Relaxed structures: Fm-3m Au(111) on F-43m GaSb(111)B

9 cells of Au(111) on 4 of GaSb(111)B, with [1-10] along [10-1]; the film is strained by −0.9% and −0.9% in the plane and +1.4% along its normal. The learned potential PET-MAD placed the film on the substrate, for up to three pairs of terminations. DFT then relaxed up to 6 Å on each side of the interface, with the rest of the substrate held and the rest of the film rigid, and the same atoms of each slab alone.

The interface (Au45Ga28Sb28), relaxed in r2SCAN+rVV10:
101
Lattice="8.6404 0 0 4.3202 7.4828 0 0 0 48" pbc="T T F"
Sb 4.318 0.326 6.927
Ga 8.636 2.682 6.879
Sb 2.438 3.577 6.92
Sb 6.2 3.583 6.923
Ga 6.646 6.14 6.879
Ga 10.627 6.137 6.878
Sb 12.957 7.48 7.016
Ga 4.323 0.011 9.599
Ga 2.167 3.743 9.594
Ga 6.475 3.743 9.595
Ga 0.002 0.004 9.702
Sb 2.172 1.258 10.549
Sb 6.473 1.259 10.55
Sb 4.321 4.982 10.549
Sb 8.641 4.994 10.519
Ga 2.16 1.247 13.179
Ga 6.48 1.247 13.179
Ga 4.32 4.989 13.179
Ga 8.64 4.989 13.179
Sb 4.32 2.494 14.061
Sb 8.64 2.494 14.061
Sb 6.48 6.236 14.061
Sb 10.801 6.236 14.061
Ga 4.32 2.494 16.706
Ga 8.64 2.494 16.706
Ga 6.48 6.236 16.706
Ga 10.801 6.236 16.706
Sb 0 0 17.588
Sb 4.32 0 17.588
Sb 2.16 3.741 17.588
Sb 6.48 3.741 17.588
Ga 0 0 20.234
Ga 4.32 0 20.234
Ga 2.16 3.741 20.234
Ga 6.48 3.741 20.234
Sb 2.16 1.247 21.116
Sb 6.48 1.247 21.116
Sb 4.32 4.989 21.116
Sb 8.64 4.989 21.116
Ga 2.16 1.247 23.761
Ga 6.48 1.247 23.761
Ga 4.32 4.989 23.761
Ga 8.64 4.989 23.761
Sb 4.293 2.479 24.622
Sb 8.672 2.482 24.617
Sb 6.485 6.269 24.617
Sb 10.805 6.238 24.74
Ga 4.163 2.401 27.281
Ga 8.774 2.421 27.268
Ga 6.485 6.384 27.268
Sb 6.465 3.73 27.487
Ga 10.82 6.243 27.459
Sb 0.031 0.015 28.382
Sb 10.794 3.737 28.391
Sb 8.637 7.474 28.387
Ga 6.55 3.776 29.967
Au 0.689 0.387 30.978
Au 3.69 0.403 30.993
Au 2.203 2.975 30.994
Au 6.512 0.42 31.418
Au 3.633 5.409 31.417
Au 9.39 5.409 31.427
Au 4.95 2.844 31.571
Au 8.11 2.829 31.58
Au 6.517 5.596 31.582
Au 2.155 1.229 33.285
Au 4.988 1.202 33.849
Au 3.547 3.697 33.848
Au 10.788 6.214 33.797
Au 7.949 1.199 33.853
Au 6.472 3.723 33.869
Au 9.39 3.702 33.873
Au 5.025 6.263 33.854
Au 7.914 6.26 33.875
Au 3.534 2.027 36.196
Au 6.414 2.027 36.196
Au 9.294 2.027 36.196
Au 4.974 4.521 36.196
Au 7.854 4.521 36.196
Au 10.734 4.521 36.196
Au 6.414 7.015 36.196
Au 9.294 7.015 36.196
Au 12.175 7.015 36.196
Au 0.654 0.368 38.603
Au 3.534 0.368 38.603
Au 6.414 0.368 38.603
Au 2.094 2.863 38.603
Au 4.974 2.863 38.603
Au 7.854 2.863 38.603
Au 3.534 5.357 38.603
Au 6.414 5.357 38.603
Au 9.294 5.357 38.603
Au 2.095 1.198 41.07
Au 4.976 1.198 41.07
Au 7.856 1.198 41.07
Au 3.535 3.693 41.07
Au 6.416 3.693 41.07
Au 9.296 3.693 41.07
Au 4.976 6.187 41.07
Au 7.856 6.187 41.07
Au 10.736 6.187 41.07

The strained slab of Fm-3m Au(111) alone (Au45), relaxed in r2SCAN+rVV10:
45
Lattice="8.6404 0 0 4.3202 7.4828 0 0 0 23.04" pbc="T T F"
Au 0.793 0.441 6.716
Au 3.673 0.441 6.715
Au 6.553 0.441 6.715
Au 2.233 2.935 6.715
Au 5.113 2.935 6.716
Au 7.993 2.935 6.716
Au 3.673 5.429 6.715
Au 6.553 5.429 6.716
Au 9.433 5.429 6.715
Au 2.222 1.268 9.136
Au 5.102 1.268 9.136
Au 7.982 1.268 9.136
Au 3.662 3.763 9.136
Au 6.542 3.763 9.136
Au 9.422 3.763 9.136
Au 5.102 6.257 9.136
Au 7.982 6.257 9.136
Au 10.862 6.257 9.136
Au 3.623 2.082 11.523
Au 6.504 2.082 11.523
Au 9.384 2.082 11.523
Au 5.064 4.576 11.523
Au 7.944 4.576 11.523
Au 10.824 4.576 11.523
Au 6.504 7.07 11.523
Au 9.384 7.07 11.523
Au 12.264 7.07 11.523
Au 0.743 0.423 13.93
Au 3.624 0.423 13.93
Au 6.504 0.423 13.93
Au 2.183 2.917 13.93
Au 5.064 2.917 13.93
Au 7.944 2.917 13.93
Au 3.624 5.412 13.93
Au 6.504 5.412 13.93
Au 9.384 5.412 13.93
Au 2.185 1.253 16.397
Au 5.065 1.253 16.397
Au 7.945 1.253 16.397
Au 3.625 3.748 16.397
Au 6.505 3.748 16.397
Au 9.385 3.748 16.397
Au 5.065 6.242 16.397
Au 7.945 6.242 16.397
Au 10.825 6.242 16.397

The interface (Au45Ga28Sb28), relaxed in r2SCAN+rVV10:
101
Lattice="8.6404 0 0 4.3202 7.4828 0 0 0 50.4" pbc="T T F"
Sb 6.477 1.236 7.316
Ga 4.654 0.198 9.217
Ga 8.288 0.194 9.224
Ga 6.475 3.336 9.217
Ga 10.794 3.743 9.764
Sb 2.151 1.15 9.968
Sb 4.403 5.038 9.968
Sb 8.547 5.038 9.966
Sb 6.47 1.244 10.789
Ga 2.161 1.214 12.73
Ga 4.349 5.005 12.732
Ga 8.612 5.005 12.73
Ga 6.483 1.248 13.309
Sb 4.32 2.494 13.745
Sb 8.64 2.494 13.745
Sb 6.48 6.236 13.745
Sb 10.801 6.236 13.745
Ga 4.32 2.494 16.391
Ga 8.64 2.494 16.391
Ga 6.48 6.236 16.391
Ga 10.801 6.236 16.391
Sb 0 0 17.273
Sb 4.32 0 17.273
Sb 2.16 3.741 17.273
Sb 6.48 3.741 17.273
Ga 0 0 19.918
Ga 4.32 0 19.918
Ga 2.16 3.741 19.918
Ga 6.48 3.741 19.918
Sb 2.16 1.247 20.8
Sb 6.48 1.247 20.8
Sb 4.32 4.989 20.8
Sb 8.64 4.989 20.8
Ga 2.16 1.247 23.446
Ga 6.48 1.247 23.446
Ga 4.32 4.989 23.446
Ga 8.64 4.989 23.446
Sb 4.32 2.494 24.328
Sb 8.64 2.494 24.328
Sb 6.48 6.236 24.328
Sb 10.801 6.236 24.328
Ga 4.305 2.483 26.951
Ga 8.664 2.482 26.958
Ga 6.484 6.257 26.956
Ga 10.832 6.252 27.071
Sb 6.486 3.741 27.735
Sb 4.291 0.019 27.893
Sb 2.165 3.704 27.895
Sb 0.068 0.036 27.966
Ga 6.48 3.732 30.367
Ga 4.013 0.174 30.596
Ga 2.163 3.378 30.598
Ga 0.378 0.21 30.717
Sb 6.488 1.19 31.072
Sb 4.282 5.011 31.072
Sb 8.678 5.004 31.12
Au 2.254 1.293 32.013
Au 8.001 1.245 33.401
Au 4.985 1.255 33.402
Au 3.591 3.683 33.405
Au 9.411 3.657 33.425
Au 6.513 3.751 33.402
Au 5.091 6.301 33.397
Au 7.885 6.301 33.429
Au 10.796 6.223 33.465
Au 3.542 2.036 35.707
Au 9.346 2.024 35.737
Au 6.435 7.069 35.737
Au 6.445 2.058 35.786
Au 5.014 4.54 35.786
Au 7.878 4.538 35.802
Au 10.765 4.525 35.821
Au 9.31 7.046 35.822
Au 12.204 7.037 35.814
Au 0.623 0.351 38.161
Au 3.503 0.351 38.161
Au 6.383 0.351 38.161
Au 2.063 2.845 38.161
Au 4.943 2.845 38.161
Au 7.823 2.845 38.161
Au 3.503 5.339 38.161
Au 6.383 5.339 38.161
Au 9.263 5.339 38.161
Au 2.063 1.187 40.568
Au 4.943 1.187 40.568
Au 7.823 1.187 40.568
Au 3.503 3.681 40.568
Au 6.383 3.681 40.568
Au 9.263 3.681 40.568
Au 4.943 6.175 40.568
Au 7.823 6.175 40.568
Au 10.703 6.175 40.568
Au 3.504 2.017 43.035
Au 6.384 2.017 43.035
Au 9.265 2.017 43.035
Au 4.944 4.511 43.035
Au 7.824 4.511 43.035
Au 10.705 4.511 43.035
Au 6.384 7.005 43.035
Au 9.265 7.005 43.035
Au 12.145 7.005 43.035
